Relaxed point defects in Te6Ge2Ba3 (R-3c)

Each is one defect in a periodic cell, named by the atoms that it adds and removes. Nearby atoms may have rearranged, and its site needn't be the most stable one. Unless it was free, the lattice is the bulk crystal's, which may come from another functional.

One interstitial H atom (Ba18Ge12HTe36, charge +1), loosely relaxed in r2SCAN:
67
Lattice="6.6468 -11.5126 0 -6.6468 -11.5126 0 0 0 -17.4036" pbc="T T T"
H -4.129 -12.13 -16.932
Te 2.399 -15.76 -16.427
Te -0.936 -12.995 -16.362
Te -1.595 -17.306 -16.33
Ge 6.477 -11.524 -16.172
Ba 1.468 -19.121 -15.954
Ba 2.517 -12.173 -15.97
Ba -4.094 -14.903 -15.858
Ge -0.043 -15.34 -15.706
Te -4.254 -11.189 -15.481
Te 5.007 -9.571 -15.496
Te -0.895 -2.369 -15.497
Te 1.63 -9.584 -13.46
Te -2.492 -8.184 -13.472
Te 0.798 -5.372 -13.462
Ge -0.003 -15.356 -13.26
Ba 4.023 -16.049 -13.019
Ba -1.362 -11.551 -12.963
Ba -2.604 -18.51 -12.949
Ge -0.026 -7.729 -12.801
Te 0.844 -17.705 -12.615
Te -2.451 -14.913 -12.57
Te 1.628 -13.459 -12.634
Te -0.842 -20.677 -10.576
Te 5.016 -13.415 -10.571
Te -4.22 -11.979 -10.64
Ge -0.02 -7.682 -10.354
Ba 2.601 -10.828 -10.117
Ba -4.051 -8.373 -10.12
Ba 1.41 -3.844 -10.126
Ge 6.638 -11.519 -9.926
Te -0.839 -10.031 -9.685
Te 2.424 -7.224 -9.684
Te -1.639 -5.782 -9.73
Te 1.657 -17.25 -7.661
Te -2.419 -15.82 -7.713
Te 0.852 -13.011 -7.717
Ge -6.619 -11.511 -7.478
Ba -1.389 -19.19 -7.252
Ba -2.581 -12.22 -7.292
Ba 4.065 -14.655 -7.247
Ge 0.025 -15.357 -7.038
Te 4.226 -11.053 -6.812
Te -4.99 -9.628 -6.816
Te 0.861 -2.348 -6.817
Te -1.582 -9.535 -4.834
Te 2.48 -8.102 -4.811
Te -0.813 -5.292 -4.773
Ge 0.026 -15.331 -4.591
Ba 2.629 -18.468 -4.362
Ba -4.012 -16.019 -4.387
Ba 1.463 -11.488 -4.428
Ge 0.032 -7.646 -4.15
Te -1.607 -13.433 -3.961
Te -0.801 -17.683 -3.911
Te 2.469 -14.858 -3.909
Te 4.261 -11.957 -1.914
Te 0.934 -20.672 -1.811
Te -4.915 -13.362 -1.728
Ge 0.049 -7.658 -1.704
Ba -2.434 -10.786 -1.6
Ba 4.111 -8.31 -1.502
Ba -1.422 -3.837 -1.459
Ge -6.613 -11.487 -1.211
Te 0.953 -9.998 -1.069
Te 1.649 -5.739 -1.071
Te -2.399 -7.232 -0.995

One interstitial H atom (Ba18Ge12HTe36, charge -1), loosely relaxed in r2SCAN:
67
Lattice="6.6468 -11.5126 0 -6.6468 -11.5126 0 0 0 -17.4036" pbc="T T T"
Te 2.436 -15.845 -16.455
Te -1.628 -17.256 -16.4
Te -0.829 -13.01 -16.435
Ba 1.427 -19.235 -15.981
Ba -4.076 -14.672 -15.987
Ba 2.622 -12.196 -16.022
Ge -0.001 -15.363 -15.79
Te 4.909 -9.473 -15.657
Te -4.026 -11.075 -15.625
Te -0.929 -2.489 -15.638
Ge 6.633 -11.504 -15.506
H 6.632 -11.502 -13.966
Te 1.59 -9.6 -13.469
Te -2.446 -8.085 -13.473
Te 0.896 -5.346 -13.47
Ge 0.013 -15.353 -13.34
Ba -2.579 -18.552 -13.118
Ba -1.466 -11.506 -13.134
Ba -2.554 -4.5 -13.142
Ge 0.01 -7.679 -12.815
Te 1.632 -13.455 -12.675
Te 0.848 -17.696 -12.636
Te -2.429 -14.902 -12.628
Te -0.854 -20.685 -10.607
Te 5.037 -13.424 -10.593
Te -4.2 -11.95 -10.627
Ge -0.003 -7.674 -10.373
Ba 2.569 -10.866 -10.183
Ba -4.065 -8.32 -10.192
Ba 1.476 -3.843 -10.187
Ge -0.002 -0.003 -9.949
Te -0.871 -10.019 -9.734
Te 2.458 -7.255 -9.726
Te -1.604 -5.753 -9.746
Te 1.615 -17.265 -7.673
Te -2.447 -15.783 -7.705
Te 0.867 -13.003 -7.691
Ge -6.639 -11.507 -7.504
Ba -1.451 -19.187 -7.281
Ba 4.066 -14.687 -7.267
Ba -2.576 -12.17 -7.285
Ge 0.009 -15.35 -7.044
Te -5.033 -9.598 -6.859
Te 4.202 -11.072 -6.837
Te 0.86 -2.341 -6.847
Te 2.431 -8.119 -4.863
Te -1.624 -9.574 -4.824
Te -0.853 -5.332 -4.844
Ge -0.006 -15.345 -4.601
Ba 2.561 -18.543 -4.286
Ba 1.479 -11.514 -4.307
Ba 2.571 -4.471 -4.327
Ge -0.011 -7.675 -4.161
Te -0.869 -17.691 -3.956
Te -1.611 -13.432 -3.966
Te 2.45 -14.917 -3.94
Te 0.847 -20.71 -1.798
Te -5.038 -13.386 -1.783
Te 4.244 -11.945 -1.82
Ge 0.009 -7.669 -1.714
Ba -2.624 -10.836 -1.486
Ba 4.087 -8.374 -1.513
Ba -1.412 -3.794 -1.509
Te 0.841 -10.017 -1.059
Te 1.64 -5.78 -1.089
Te -2.428 -7.204 -1.034
Ge -6.636 -11.51 -0.782

One interstitial H atom (Ba18Ge12HTe36, atomic moments summing to 0.6 μB), loosely relaxed in r2SCAN:
67
Lattice="6.6468 -11.5126 0 -6.6468 -11.5126 0 0 0 -17.4036" pbc="T T T"
H -4.107 -12.073 -16.803
Te -1.621 -17.298 -16.373
Te 2.45 -15.772 -16.433
Te -0.918 -13 -16.372
Ba 1.412 -19.106 -16.003
Ba 2.569 -12.193 -15.996
Ba -4.084 -14.841 -15.889
Ge 6.576 -11.476 -15.918
Ge -0.018 -15.355 -15.795
Te 4.937 -9.472 -15.562
Te -3.901 -10.971 -15.491
Te -0.936 -2.423 -15.498
Te -2.511 -8.154 -13.454
Te 0.84 -5.409 -13.466
Te 1.606 -9.623 -13.45
Ge 0.002 -15.372 -13.339
Ba -2.588 -4.537 -13.098
Ba -1.391 -11.58 -13.019
Ba 4.057 -7.042 -13.039
Ge -0.03 -7.747 -12.808
Te 0.845 -17.717 -12.652
Te -2.444 -14.934 -12.602
Te 1.631 -13.487 -12.643
Te -0.851 -20.691 -10.583
Te 5.031 -13.428 -10.574
Te -4.206 -11.969 -10.622
Ge -0.024 -7.692 -10.362
Ba 1.453 -3.854 -10.157
Ba 2.584 -10.864 -10.138
Ba -4.067 -8.356 -10.149
Ge -0.002 -0.013 -9.925
Te -0.858 -10.036 -9.692
Te 2.428 -7.251 -9.7
Te -1.63 -5.78 -9.731
Te 1.633 -17.26 -7.666
Te -2.441 -15.797 -7.689
Te 0.86 -13.015 -7.697
Ge -6.632 -11.517 -7.479
Ba -2.578 -12.196 -7.278
Ba -1.442 -19.185 -7.244
Ba 4.07 -14.681 -7.246
Ge 0.013 -15.358 -7.029
Te 4.21 -11.069 -6.816
Te -5.018 -9.619 -6.822
Te 0.861 -2.35 -6.819
Te -1.584 -9.536 -4.843
Te 2.47 -8.078 -4.826
Te -0.836 -5.301 -4.783
Ge 0.025 -15.332 -4.585
Ba 1.5 -11.491 -4.375
Ba 2.596 -18.498 -4.307
Ba -4.031 -15.993 -4.343
Ge 0.024 -7.646 -4.145
Te -1.593 -13.421 -3.956
Te -0.838 -17.67 -3.918
Te 2.474 -14.887 -3.911
Te 4.247 -11.957 -1.889
Te 0.906 -20.707 -1.842
Te -4.97 -13.362 -1.736
Ge 0.035 -7.661 -1.699
Ba -2.485 -10.801 -1.552
Ba 4.113 -8.33 -1.517
Ba -1.44 -3.827 -1.455
Te 0.909 -10.006 -1.066
Ge 0.004 -23.004 -1.015
Te -2.409 -7.226 -1.01
Te 1.647 -5.764 -1.045
